Relaxed structures: Fm-3m MgS(100) on P63mc ZnO(10-10)

6 cells of MgS(100) on 5 of ZnO(10-10), with [001] along [0001]; the film is strained by +4.0% and +0.4% in the plane and −1.0% along its normal. The learned potential PET-MAD placed the film on the substrate, for up to three pairs of terminations. DFT then relaxed up to 6 Å on each side of the interface, with the rest of the substrate held and the rest of the film rigid, and the same atoms of each slab alone.

The interface (42 Mg, 80 O, 42 S and 80 Zn atoms), relaxed in r2SCAN+rVV10:
244
Lattice="0 5.2019 0 -16.1602 0 0 0 0 51.84" pbc="T T F"
O -14.547 3.217 6.713
O -11.315 3.217 6.713
O -8.083 3.217 6.713
O -4.851 3.217 6.713
O -1.619 3.217 6.713
Zn -14.551 5.027 7.037
Zn -11.319 5.027 7.037
Zn -8.087 5.027 7.037
Zn -4.855 5.027 7.037
Zn -1.623 5.027 7.037
Zn -12.931 2.608 7.515
Zn -9.699 2.608 7.515
Zn -6.467 2.608 7.515
Zn -3.235 2.608 7.515
Zn -0.003 2.608 7.515
O -12.935 0.644 7.642
O -9.703 0.644 7.642
O -6.471 0.644 7.642
O -3.239 0.644 7.642
O -0.007 0.644 7.642
O -12.929 3.235 9.472
O -9.697 3.235 9.472
O -6.465 3.235 9.472
O -3.233 3.235 9.472
O -0.001 3.235 9.472
Zn -12.93 5.194 9.544
Zn -9.698 5.194 9.544
Zn -6.465 5.194 9.544
Zn -3.233 5.194 9.544
Zn -0.002 5.194 9.544
O -14.545 0.644 10.421
O -11.313 0.644 10.421
O -8.081 0.644 10.421
O -4.849 0.644 10.421
O -1.617 0.644 10.421
Zn -14.545 2.624 10.389
Zn -11.313 2.624 10.389
Zn -8.081 2.624 10.389
Zn -4.849 2.624 10.389
Zn -1.617 2.624 10.389
Zn -14.544 0.002 12.275
Zn -11.312 0.002 12.275
Zn -8.08 0.002 12.275
Zn -4.848 0.002 12.275
Zn -1.616 0.002 12.275
O -14.544 3.228 12.275
O -11.312 3.228 12.275
O -8.08 3.228 12.275
O -4.848 3.228 12.275
O -1.616 3.228 12.275
O -12.928 0.627 13.208
O -9.696 0.627 13.208
O -6.464 0.627 13.208
O -3.232 0.627 13.208
O 0 0.627 13.208
Zn -12.928 2.603 13.208
Zn -9.696 2.603 13.208
Zn -6.464 2.603 13.208
Zn -3.232 2.603 13.208
Zn 0 2.603 13.208
Zn -12.928 0.002 15.074
Zn -9.696 0.002 15.074
Zn -6.464 0.002 15.074
Zn -3.232 0.002 15.074
Zn 0 0.002 15.074
O -12.928 3.228 15.074
O -9.696 3.228 15.074
O -6.464 3.228 15.074
O -3.232 3.228 15.074
O 0 3.228 15.074
O -14.544 0.627 16.007
O -11.312 0.627 16.007
O -8.08 0.627 16.007
O -4.848 0.627 16.007
O -1.616 0.627 16.007
Zn -14.544 2.603 16.007
Zn -11.312 2.603 16.007
Zn -8.08 2.603 16.007
Zn -4.848 2.603 16.007
Zn -1.616 2.603 16.007
Zn -14.544 0.002 17.873
Zn -11.312 0.002 17.873
Zn -8.08 0.002 17.873
Zn -4.848 0.002 17.873
Zn -1.616 0.002 17.873
O -14.544 3.228 17.873
O -11.312 3.228 17.873
O -8.08 3.228 17.873
O -4.848 3.228 17.873
O -1.616 3.228 17.873
O -12.928 0.627 18.806
O -9.696 0.627 18.806
O -6.464 0.627 18.806
O -3.232 0.627 18.806
O 0 0.627 18.806
Zn -12.928 2.603 18.806
Zn -9.696 2.603 18.806
Zn -6.464 2.603 18.806
Zn -3.232 2.603 18.806
Zn 0 2.603 18.806
Zn -12.928 0.002 20.672
Zn -9.696 0.002 20.672
Zn -6.464 0.002 20.672
Zn -3.232 0.002 20.672
Zn 0 0.002 20.672
O -12.928 3.228 20.672
O -9.696 3.228 20.672
O -6.464 3.228 20.672
O -3.232 3.228 20.672
O 0 3.228 20.672
O -14.544 0.627 21.605
O -11.312 0.627 21.605
O -8.08 0.627 21.605
O -4.848 0.627 21.605
O -1.616 0.627 21.605
Zn -14.544 2.603 21.605
Zn -11.312 2.603 21.605
Zn -8.08 2.603 21.605
Zn -4.848 2.603 21.605
Zn -1.616 2.603 21.605
Zn -14.541 0.026 23.498
Zn -11.23 0.008 23.483
Zn -4.735 0 23.459
Zn -1.699 0.008 23.484
O -14.541 3.237 23.477
O -11.226 3.232 23.473
O -8.16 3.231 23.459
O -4.76 3.232 23.459
O -1.701 3.232 23.474
Zn -8.185 5.201 23.46
O -6.46 0.639 24.121
Zn -6.459 2.583 24.161
O -12.866 0.635 24.317
O -0.059 0.635 24.31
Zn -12.867 2.593 24.296
Zn -0.058 2.593 24.29
Zn -9.69 2.592 24.527
Zn -3.235 2.593 24.537
O -9.69 0.613 24.569
O -3.235 0.613 24.577
Zn -6.453 5.167 25.903
O -6.454 3.228 25.984
Zn -12.848 0.03 26.231
Zn -0.074 0.029 26.221
O -12.83 3.255 26.18
O -0.091 3.256 26.172
O -9.653 3.21 26.462
O -3.268 3.209 26.473
Zn -9.641 0.029 26.555
Zn -3.281 0.03 26.568
Zn -14.542 2.537 26.593
O -14.543 0.701 26.73
Zn -7.922 2.538 27.045
O -7.854 0.608 27.09
O -5.07 0.606 27.107
Zn -4.998 2.54 27.072
O -11.354 0.596 27.348
O -1.56 0.598 27.346
Zn -11.348 2.567 27.259
Zn -1.568 2.567 27.259
Mg -6.476 0.386 28.676
S -6.446 3.025 29.121
Mg -11.729 0.406 29.376
Mg -1.165 0.406 29.371
S -11.811 3.043 29.525
S -1.061 3.043 29.519
S -14.511 0.417 29.69
S -9.137 0.428 29.752
S -3.737 0.43 29.752
Mg -14.517 3.029 29.875
Mg -9.207 3.049 29.889
Mg -3.674 3.052 29.888
Mg -14.515 0.411 32.214
S -11.818 0.409 32.217
S -1.048 0.409 32.216
Mg -9.075 0.417 32.254
S -6.435 0.409 32.264
Mg -3.794 0.418 32.252
S -14.515 3.011 32.294
Mg -11.818 3.007 32.294
S -9.097 3.016 32.296
Mg -6.435 3.009 32.324
S -3.772 3.017 32.296
Mg -1.054 3.007 32.292
S -14.515 0.412 34.836
Mg -11.821 0.412 34.836
S -9.128 0.412 34.836
Mg -6.435 0.412 34.836
S -3.741 0.412 34.836
Mg -1.048 0.412 34.836
Mg -14.515 3.013 34.836
S -11.821 3.013 34.836
Mg -9.128 3.013 34.836
S -6.435 3.013 34.836
Mg -3.741 3.013 34.836
S -1.048 3.013 34.836
Mg -14.515 0.412 37.4
S -11.821 0.412 37.4
Mg -9.128 0.412 37.4
S -6.435 0.412 37.4
Mg -3.741 0.412 37.4
S -1.048 0.412 37.4
S -14.515 3.013 37.4
Mg -11.821 3.013 37.4
S -9.128 3.013 37.4
Mg -6.435 3.013 37.4
S -3.741 3.013 37.4
Mg -1.048 3.013 37.4
S -14.515 0.412 39.964
Mg -11.821 0.412 39.964
S -9.128 0.412 39.964
Mg -6.435 0.412 39.964
S -3.741 0.412 39.964
Mg -1.048 0.412 39.964
Mg -14.515 3.013 39.964
S -11.821 3.013 39.964
Mg -9.128 3.013 39.964
S -6.435 3.013 39.964
Mg -3.741 3.013 39.964
S -1.048 3.013 39.964
S -11.822 0.409 42.5
S -6.436 0.409 42.5
S -1.049 0.409 42.5
S -14.516 3.01 42.5
S -9.129 3.01 42.5
S -3.742 3.01 42.5
Mg -14.509 0.411 42.572
Mg -9.122 0.411 42.572
Mg -3.736 0.411 42.572
Mg -11.816 3.012 42.572
Mg -6.429 3.012 42.572
Mg -1.042 3.012 42.572
Mg -11.82 0.412 44.981
Mg -6.433 0.412 44.981
Mg -1.046 0.412 44.981
Mg -14.513 3.013 44.981
Mg -9.127 3.013 44.981
Mg -3.74 3.013 44.981
S -14.514 0.409 45.158
S -9.127 0.409 45.158
S -3.74 0.409 45.158
S -11.82 3.01 45.158
S -6.434 3.01 45.158
S -1.047 3.01 45.158

The strained slab of Fm-3m MgS(100) alone (42 Mg and 42 S atoms), relaxed in r2SCAN+rVV10:
84
Lattice="0 5.2019 0 -16.1602 0 0 0 0 28.8" pbc="T T F"
S -14.51 0.411 6.642
S -9.124 0.411 6.642
S -3.737 0.411 6.642
S -11.817 3.012 6.642
S -6.43 3.012 6.642
S -1.044 3.012 6.642
Mg -11.818 0.413 6.819
Mg -6.431 0.413 6.819
Mg -1.044 0.413 6.819
Mg -14.511 3.014 6.819
Mg -9.125 3.014 6.819
Mg -3.738 3.014 6.819
Mg -14.51 0.413 9.228
Mg -9.123 0.413 9.228
Mg -3.737 0.413 9.228
Mg -11.817 3.013 9.228
Mg -6.43 3.013 9.228
Mg -1.043 3.013 9.228
S -11.817 0.411 9.301
S -6.43 0.411 9.301
S -1.044 0.411 9.301
S -14.511 3.012 9.301
S -9.124 3.012 9.301
S -3.737 3.012 9.301
S -14.511 0.414 11.836
Mg -11.817 0.414 11.836
S -9.124 0.414 11.836
Mg -6.431 0.414 11.836
S -3.737 0.414 11.836
Mg -1.044 0.414 11.836
Mg -14.511 3.014 11.836
S -11.817 3.014 11.836
Mg -9.124 3.014 11.836
S -6.431 3.014 11.836
Mg -3.737 3.014 11.836
S -1.044 3.014 11.836
Mg -14.511 0.414 14.4
S -11.817 0.414 14.4
Mg -9.124 0.414 14.4
S -6.431 0.414 14.4
Mg -3.737 0.414 14.4
S -1.044 0.414 14.4
S -14.511 3.014 14.4
Mg -11.817 3.014 14.4
S -9.124 3.014 14.4
Mg -6.431 3.014 14.4
S -3.737 3.014 14.4
Mg -1.044 3.014 14.4
S -14.511 0.414 16.964
Mg -11.817 0.414 16.964
S -9.124 0.414 16.964
Mg -6.431 0.414 16.964
S -3.737 0.414 16.964
Mg -1.044 0.414 16.964
Mg -14.511 3.014 16.964
S -11.817 3.014 16.964
Mg -9.124 3.014 16.964
S -6.431 3.014 16.964
Mg -3.737 3.014 16.964
S -1.044 3.014 16.964
S -11.818 0.411 19.499
S -6.431 0.411 19.499
S -1.045 0.411 19.499
S -14.512 3.012 19.499
S -9.125 3.012 19.499
S -3.738 3.012 19.499
Mg -14.505 0.413 19.572
Mg -9.118 0.413 19.572
Mg -3.732 0.413 19.572
Mg -11.812 3.014 19.572
Mg -6.425 3.014 19.572
Mg -1.038 3.014 19.572
Mg -11.816 0.414 21.981
Mg -6.429 0.414 21.981
Mg -1.042 0.414 21.981
Mg -14.509 3.014 21.981
Mg -9.123 3.014 21.981
Mg -3.736 3.014 21.981
S -14.51 0.411 22.158
S -9.123 0.411 22.158
S -3.736 0.411 22.158
S -11.816 3.012 22.158
S -6.43 3.012 22.158
S -1.043 3.012 22.158
